Relaxed surfaces of Os2Ni37O40 (P-1)

Miller indices refer to the conventional cell with roughly a = 10.7 Å, b = 6.6 Å, c = 11.5 Å, alpha = 86.7°, beta = 113.2°, gamma = 82.9°. A slab's termination, or an adsorbate's site, needn't be the most stable one. Unless it was free, the lattice is the bulk crystal's, which may come from another functional.

A (001) slab with CO added as an adsorbate (1 C, 37 Ni, 41 O and 2 Os atoms, net moment 6 μB), relaxed in r2SCAN+U with the first 32 atoms held:
81
Lattice="6.6224 0 0 1.3396 10.628 0 0 0 22.8271" pbc="T T F"
Os 0.01 0.003 5.798
O 3.258 10.005 5.943
O 4.728 0.628 5.968
O 0.672 1.997 6.023
O 3.328 3.311 6.014
Ni 1.349 4.014 6.049
O 5.973 4.658 6.014
O 2.002 5.978 6.013
Ni 6.631 6.625 6.046
O 4.647 7.323 6.012
O 7.303 8.637 6.015
Ni 2.671 1.376 6.06
Ni 5.315 2.712 6.062
Ni 3.99 5.32 6.053
Ni 2.667 7.926 6.057
Ni 5.307 9.261 6.057
O 0.005 0.006 8.03
O 2.663 1.32 8.061
O 5.297 2.651 8.081
Ni 3.315 3.315 8.117
O 1.332 3.989 8.073
Ni 5.971 4.647 8.11
O 3.98 5.316 8.082
Ni 1.993 5.987 8.109
O 6.627 6.643 8.069
Ni 4.649 7.32 8.117
O 2.661 7.98 8.078
O 5.296 9.316 8.059
Ni 4.682 0.651 8.183
Ni 0.655 1.953 8.164
Ni 7.312 8.68 8.161
Ni 3.278 9.989 8.185
O 4.501 0.725 10.196
Ni 2.578 1.301 10.189
O 0.697 2.121 10.196
Ni 5.316 2.601 10.19
O 3.328 3.34 10.186
Ni 1.335 4.002 10.19
O 5.953 4.65 10.186
Ni 3.977 5.315 10.186
O 2.001 5.98 10.185
Ni 6.619 6.628 10.186
O 4.625 7.289 10.185
Ni 2.638 8.029 10.188
O 7.257 8.509 10.192
Ni 5.376 9.331 10.194
O 3.452 9.905 10.196
Ni 4.66 0.645 12.215
Ni 0.636 1.949 12.22
Ni 7.302 8.676 12.22
Ni 3.278 9.977 12.213
O 2.644 1.329 12.308
O 5.29 2.661 12.292
Ni 3.3 3.313 12.256
O 1.322 3.987 12.308
Ni 5.96 4.644 12.264
O 3.974 5.314 12.292
Ni 1.984 5.982 12.264
O 6.626 6.642 12.305
Ni 4.643 7.312 12.255
O 2.657 7.968 12.29
O 5.302 9.297 12.307
O 7.951 10.626 12.519
O 4.654 0.646 14.342
Ni 2.652 1.355 14.314
O 0.63 1.956 14.347
Ni 5.269 2.699 14.307
Ni 1.322 4.008 14.33
Ni 3.964 5.309 14.323
Ni 6.606 6.61 14.327
Ni 2.661 7.92 14.306
O 7.306 8.666 14.343
Ni 5.278 9.263 14.312
O 3.283 9.976 14.344
O 3.291 3.312 14.361
O 5.956 4.643 14.362
O 1.978 5.978 14.361
O 4.643 7.309 14.359
Os 7.948 10.624 14.627
C 7.945 10.622 16.458
O 7.943 10.621 17.621

A (001) slab with H2O added as an adsorbate (2 H, 37 Ni, 41 O and 2 Os atoms, net moment 6 μB), relaxed in r2SCAN+U with the first 32 atoms held:
82
Lattice="6.6224 0 0 1.3396 10.628 0 0 0 22.8271" pbc="T T F"
Os 0.01 0.003 5.798
O 3.258 10.005 5.943
O 4.728 0.628 5.968
O 0.672 1.997 6.023
O 3.328 3.311 6.014
Ni 1.349 4.014 6.049
O 5.973 4.658 6.014
O 2.002 5.978 6.013
Ni 6.631 6.625 6.046
O 4.647 7.323 6.012
O 7.303 8.637 6.015
Ni 2.671 1.376 6.06
Ni 5.315 2.712 6.062
Ni 3.99 5.32 6.053
Ni 2.667 7.926 6.057
Ni 5.307 9.261 6.057
O 0.005 0.006 8.03
O 2.663 1.32 8.061
O 5.297 2.651 8.081
Ni 3.315 3.315 8.117
O 1.332 3.989 8.073
Ni 5.971 4.647 8.11
O 3.98 5.316 8.082
Ni 1.993 5.987 8.109
O 6.627 6.643 8.069
Ni 4.649 7.32 8.117
O 2.661 7.98 8.078
O 5.296 9.316 8.059
Ni 4.682 0.651 8.183
Ni 0.655 1.953 8.164
Ni 7.312 8.68 8.161
Ni 3.278 9.989 8.185
O 4.498 0.727 10.197
Ni 2.576 1.301 10.189
O 0.696 2.121 10.201
Ni 5.316 2.601 10.19
O 3.329 3.339 10.189
Ni 1.336 4.002 10.191
O 5.954 4.647 10.186
Ni 3.979 5.316 10.186
O 2.003 5.98 10.186
Ni 6.619 6.627 10.183
O 4.625 7.291 10.184
Ni 2.638 8.03 10.189
O 7.256 8.507 10.187
Ni 5.375 9.331 10.193
O 3.449 9.907 10.199
Ni 4.649 0.647 12.215
Ni 0.638 1.954 12.226
Ni 7.296 8.663 12.214
Ni 3.284 9.975 12.22
O 2.618 1.33 12.313
O 5.307 2.655 12.298
Ni 3.307 3.317 12.258
O 1.328 3.984 12.307
Ni 5.964 4.646 12.266
O 3.978 5.315 12.287
Ni 1.989 5.986 12.264
O 6.627 6.632 12.293
Ni 4.645 7.315 12.257
O 2.664 7.981 12.291
O 5.295 9.302 12.299
O 7.933 10.613 12.482
O 4.646 0.672 14.341
Ni 2.688 1.373 14.318
Ni 5.286 2.702 14.316
Ni 1.333 4.018 14.328
Ni 3.975 5.324 14.318
Ni 6.617 6.629 14.317
Ni 2.661 7.94 14.308
O 7.301 8.641 14.32
Ni 5.306 9.282 14.306
O 3.315 3.334 14.362
O 5.964 4.653 14.368
O 1.989 5.987 14.361
O 4.644 7.315 14.36
Os 0.018 0.017 14.519
O 0.679 2.002 14.486
O 3.338 9.992 14.452
H 0.593 1.214 16.645
O 0.346 0.273 16.683
H 2.524 10.431 16.811

A (001) slab with H2O added as an adsorbate (2 H, 37 Ni, 41 O and 2 Os atoms, net moment 6 μB), relaxed in r2SCAN+U with the first 32 atoms held:
82
Lattice="6.6224 0 0 1.3396 10.628 0 0 0 22.8271" pbc="T T F"
Os 0.01 0.003 5.798
O 3.258 10.005 5.943
O 4.728 0.628 5.968
O 0.672 1.997 6.023
O 3.328 3.311 6.014
Ni 1.349 4.014 6.049
O 5.973 4.658 6.014
O 2.002 5.978 6.013
Ni 6.631 6.625 6.046
O 4.647 7.323 6.012
O 7.303 8.637 6.015
Ni 2.671 1.376 6.06
Ni 5.315 2.712 6.062
Ni 3.99 5.32 6.053
Ni 2.667 7.926 6.057
Ni 5.307 9.261 6.057
O 0.005 0.006 8.03
O 2.663 1.32 8.061
O 5.297 2.651 8.081
Ni 3.315 3.315 8.117
O 1.332 3.989 8.073
Ni 5.971 4.647 8.11
O 3.98 5.316 8.082
Ni 1.993 5.987 8.109
O 6.627 6.643 8.069
Ni 4.649 7.32 8.117
O 2.661 7.98 8.078
O 5.296 9.316 8.059
Ni 4.682 0.651 8.183
Ni 0.655 1.953 8.164
Ni 7.312 8.68 8.161
Ni 3.278 9.989 8.185
O 4.502 0.725 10.197
Ni 2.576 1.302 10.188
O 0.696 2.122 10.199
Ni 5.315 2.602 10.19
O 3.327 3.341 10.189
Ni 1.336 4.004 10.197
O 5.954 4.648 10.191
Ni 3.977 5.314 10.188
O 2.001 5.98 10.188
Ni 6.619 6.625 10.183
O 4.626 7.289 10.183
Ni 2.638 8.027 10.187
O 7.257 8.507 10.189
Ni 5.376 9.33 10.19
O 3.45 9.905 10.196
Ni 4.642 0.652 12.214
Ni 0.643 1.972 12.227
Ni 7.296 8.653 12.216
Ni 3.294 9.972 12.215
O 2.631 1.329 12.302
O 5.296 2.661 12.289
Ni 3.299 3.316 12.262
O 1.324 3.995 12.331
Ni 5.962 4.642 12.276
O 3.976 5.317 12.289
Ni 1.984 5.98 12.273
O 6.622 6.628 12.296
Ni 4.64 7.312 12.253
O 2.657 7.973 12.283
O 5.312 9.297 12.295
O 7.945 10.611 12.5
O 4.626 0.66 14.342
Ni 2.647 1.355 14.312
O 0.628 1.965 14.345
Ni 5.266 2.684 14.304
Ni 3.954 5.319 14.316
Ni 6.604 6.643 14.306
Ni 2.661 7.945 14.301
O 7.293 8.637 14.34
Ni 5.285 9.281 14.306
O 3.318 3.309 14.354
Ni 1.343 3.993 14.394
O 5.914 4.666 14.411
O 1.985 6.012 14.378
O 4.642 7.318 14.359
O 3.312 9.972 14.354
Os 6.609 0.002 14.516
H 6.728 4.495 16.164
O 0.988 4.209 16.481
H 1.457 5.035 16.655

A (001) slab with H2O added as an adsorbate (2 H, 37 Ni, 41 O and 2 Os atoms, net moment 6 μB), relaxed in r2SCAN+U with the first 32 atoms held:
82
Lattice="6.6224 0 0 1.3396 10.628 0 0 0 22.8271" pbc="T T F"
Os 0.01 0.003 5.798
O 3.258 10.005 5.943
O 4.728 0.628 5.968
O 0.672 1.997 6.023
O 3.328 3.311 6.014
Ni 1.349 4.014 6.049
O 5.973 4.658 6.014
O 2.002 5.978 6.013
Ni 6.631 6.625 6.046
O 4.647 7.323 6.012
O 7.303 8.637 6.015
Ni 2.671 1.376 6.06
Ni 5.315 2.712 6.062
Ni 3.99 5.32 6.053
Ni 2.667 7.926 6.057
Ni 5.307 9.261 6.057
O 0.005 0.006 8.03
O 2.663 1.32 8.061
O 5.297 2.651 8.081
Ni 3.315 3.315 8.117
O 1.332 3.989 8.073
Ni 5.971 4.647 8.11
O 3.98 5.316 8.082
Ni 1.993 5.987 8.109
O 6.627 6.643 8.069
Ni 4.649 7.32 8.117
O 2.661 7.98 8.078
O 5.296 9.316 8.059
Ni 4.682 0.651 8.183
Ni 0.655 1.953 8.164
Ni 7.312 8.68 8.161
Ni 3.278 9.989 8.185
O 4.498 0.725 10.2
Ni 2.576 1.301 10.196
O 0.695 2.121 10.198
Ni 5.314 2.6 10.189
O 3.326 3.337 10.192
Ni 1.336 4.003 10.187
O 5.954 4.649 10.184
Ni 3.977 5.313 10.186
O 2.002 5.981 10.184
Ni 6.62 6.627 10.182
O 4.626 7.29 10.183
Ni 2.639 8.029 10.188
O 7.258 8.51 10.19
Ni 5.377 9.332 10.192
O 3.45 9.907 10.201
Ni 4.633 0.655 12.224
Ni 0.642 1.966 12.224
Ni 7.298 8.657 12.22
Ni 3.295 9.971 12.223
O 2.626 1.325 12.336
O 5.283 2.663 12.284
Ni 3.299 3.31 12.268
O 1.332 3.994 12.302
Ni 5.962 4.646 12.26
O 3.977 5.312 12.285
Ni 1.989 5.984 12.262
O 6.628 6.635 12.294
Ni 4.645 7.311 12.253
O 2.66 7.974 12.286
O 5.311 9.296 12.299
O 7.936 10.626 12.502
O 4.659 0.652 14.337
O 0.626 1.996 14.341
Ni 5.297 2.696 14.292
Ni 1.319 4.015 14.321
Ni 3.977 5.324 14.318
Ni 6.619 6.619 14.319
Ni 2.668 7.923 14.308
O 7.303 8.636 14.348
Ni 5.301 9.264 14.305
Ni 2.644 1.333 14.379
O 3.317 3.357 14.411
O 5.966 4.649 14.361
O 1.985 5.979 14.362
O 4.652 7.305 14.356
O 3.307 9.928 14.372
Os 1.357 10.623 14.519
H 3.156 2.538 16.201
O 2.882 1.638 16.472
H 3.711 1.169 16.633

A (001) slab with H2O added as an adsorbate (2 H, 37 Ni, 41 O and 2 Os atoms, net moment 6 μB), relaxed in r2SCAN+U with the first 32 atoms held:
82
Lattice="6.6224 0 0 1.3396 10.628 0 0 0 22.8271" pbc="T T F"
Os 0.01 0.003 5.798
O 3.258 10.005 5.943
O 4.728 0.628 5.968
O 0.672 1.997 6.023
O 3.328 3.311 6.014
Ni 1.349 4.014 6.049
O 5.973 4.658 6.014
O 2.002 5.978 6.013
Ni 6.631 6.625 6.046
O 4.647 7.323 6.012
O 7.303 8.637 6.015
Ni 2.671 1.376 6.06
Ni 5.315 2.712 6.062
Ni 3.99 5.32 6.053
Ni 2.667 7.926 6.057
Ni 5.307 9.261 6.057
O 0.005 0.006 8.03
O 2.663 1.32 8.061
O 5.297 2.651 8.081
Ni 3.315 3.315 8.117
O 1.332 3.989 8.073
Ni 5.971 4.647 8.11
O 3.98 5.316 8.082
Ni 1.993 5.987 8.109
O 6.627 6.643 8.069
Ni 4.649 7.32 8.117
O 2.661 7.98 8.078
O 5.296 9.316 8.059
Ni 4.682 0.651 8.183
Ni 0.655 1.953 8.164
Ni 7.312 8.68 8.161
Ni 3.278 9.989 8.185
O 4.505 0.733 10.203
Ni 2.581 1.302 10.186
O 0.693 2.129 10.187
Ni 5.306 2.611 10.2
O 3.321 3.338 10.199
Ni 1.329 4.003 10.201
O 5.948 4.643 10.192
Ni 3.974 5.313 10.191
O 1.997 5.971 10.187
Ni 6.618 6.626 10.184
O 4.627 7.287 10.181
Ni 2.643 8.026 10.183
O 7.262 8.506 10.181
Ni 5.386 9.333 10.19
O 3.46 9.906 10.189
Ni 4.663 0.658 12.225
Ni 0.613 1.897 12.173
Ni 7.323 8.683 12.205
Ni 3.305 9.958 12.201
O 2.616 1.324 12.308
O 5.302 2.652 12.338
Ni 3.267 3.305 12.281
O 1.282 3.944 12.347
Ni 5.945 4.644 12.282
O 3.954 5.31 12.291
Ni 1.976 5.982 12.263
O 6.629 6.643 12.289
Ni 4.651 7.319 12.251
O 2.675 7.965 12.27
O 5.326 9.312 12.293
O 0.012 -0.001 12.45
Ni 2.669 1.227 14.307
Ni 3.94 5.362 14.319
Ni 6.61 6.663 14.305
O 4.667 7.342 14.347
Ni 2.682 7.974 14.299
O 7.377 8.751 14.306
Ni 5.364 9.294 14.303
O 3.345 9.948 14.346
O 4.703 0.689 14.373
Ni 5.13 2.774 14.384
O 3.195 3.304 14.366
Ni 1.28 4.074 14.378
O 5.899 4.729 14.369
O 1.971 6.014 14.355
Os 0.072 0.136 14.528
O 0.385 2.265 14.992
H 0.393 2.123 15.958
O 0.134 0.282 16.493
H 7.887 10.098 16.963

A (001) slab (37 Ni, 40 O and 2 Os atoms, net moment 6 μB), relaxed in r2SCAN+U with the first 32 atoms held:
79
Lattice="6.6224 0 0 1.3396 10.628 0 0 0 22.8271" pbc="T T F"
Os 0.01 0.003 5.798
O 3.258 10.005 5.943
O 4.728 0.628 5.968
O 0.672 1.997 6.023
O 3.328 3.311 6.014
Ni 1.349 4.014 6.049
O 5.973 4.658 6.014
O 2.002 5.978 6.013
Ni 6.631 6.625 6.046
O 4.647 7.323 6.012
O 7.303 8.637 6.015
Ni 2.671 1.376 6.06
Ni 5.315 2.712 6.062
Ni 3.99 5.32 6.053
Ni 2.667 7.926 6.057
Ni 5.307 9.261 6.057
O 0.005 0.006 8.03
O 2.663 1.32 8.061
O 5.297 2.651 8.081
Ni 3.315 3.315 8.117
O 1.332 3.989 8.073
Ni 5.971 4.647 8.11
O 3.98 5.316 8.082
Ni 1.993 5.987 8.109
O 6.627 6.643 8.069
Ni 4.649 7.32 8.117
O 2.661 7.98 8.078
O 5.296 9.316 8.059
Ni 4.682 0.651 8.183
Ni 0.655 1.953 8.164
Ni 7.312 8.68 8.161
Ni 3.278 9.989 8.185
O 4.501 0.725 10.199
Ni 2.577 1.301 10.189
O 0.695 2.121 10.199
Ni 5.315 2.601 10.19
O 3.327 3.34 10.187
Ni 1.335 4.003 10.188
O 5.952 4.648 10.186
Ni 3.977 5.315 10.186
O 2.001 5.981 10.185
Ni 6.618 6.627 10.184
O 4.626 7.29 10.184
Ni 2.639 8.029 10.188
O 7.258 8.509 10.19
Ni 5.377 9.33 10.192
O 3.451 9.906 10.199
Ni 4.642 0.652 12.22
Ni 0.64 1.969 12.227
Ni 7.298 8.654 12.221
Ni 3.296 9.971 12.22
O 2.628 1.332 12.306
O 5.293 2.655 12.293
Ni 3.3 3.316 12.258
O 1.323 3.993 12.303
Ni 5.958 4.645 12.265
O 3.974 5.315 12.288
Ni 1.986 5.984 12.264
O 6.624 6.635 12.297
Ni 4.643 7.312 12.257
O 2.658 7.973 12.287
O 5.314 9.299 12.301
O 7.95 10.62 12.508
Ni 2.648 1.354 14.316
Ni 5.267 2.698 14.313
Ni 1.321 4.01 14.326
Ni 3.964 5.315 14.32
Ni 6.609 6.618 14.322
Ni 2.66 7.933 14.308
O 7.3 8.646 14.34
Ni 5.289 9.274 14.311
O 4.628 0.665 14.352
O 0.639 1.984 14.377
O 3.293 3.321 14.361
O 5.954 4.648 14.363
O 1.98 5.981 14.361
O 4.642 7.31 14.358
O 3.313 9.968 14.353
Os 6.611 0.006 14.523
